Relaxed crystal structures

Er2RhSi2 (C2/m), relaxed in r2SCAN:
{"group": "C2/m", "cell": {"a": 10.418, "b": 4.176, "c": 9.945, "beta": 118.55}, "sites": [["Er", "4i", 0.0004, 0, 0.1745], ["Er", "4i", 0.1843, 0, 0.6096], ["Rh", "4i", 0.2737, 0, 0.1274], ["Si", "4i", 0.3606, 0, 0.9344], ["Si", "4i", 0.4868, 0, 0.6202]]}

Sc2RhSi2 (C2/m), relaxed in r2SCAN:
{"group": "C2/m", "cell": {"a": 10.068, "b": 4.034, "c": 9.506, "beta": 118.25}, "sites": [["Sc", "4i", 0.0017, 0, 0.175], ["Sc", "4i", 0.1818, 0, 0.6067], ["Rh", "4i", 0.2756, 0, 0.1298], ["Si", "4i", 0.363, 0, 0.9306], ["Si", "4i", 0.4824, 0, 0.6198]]}
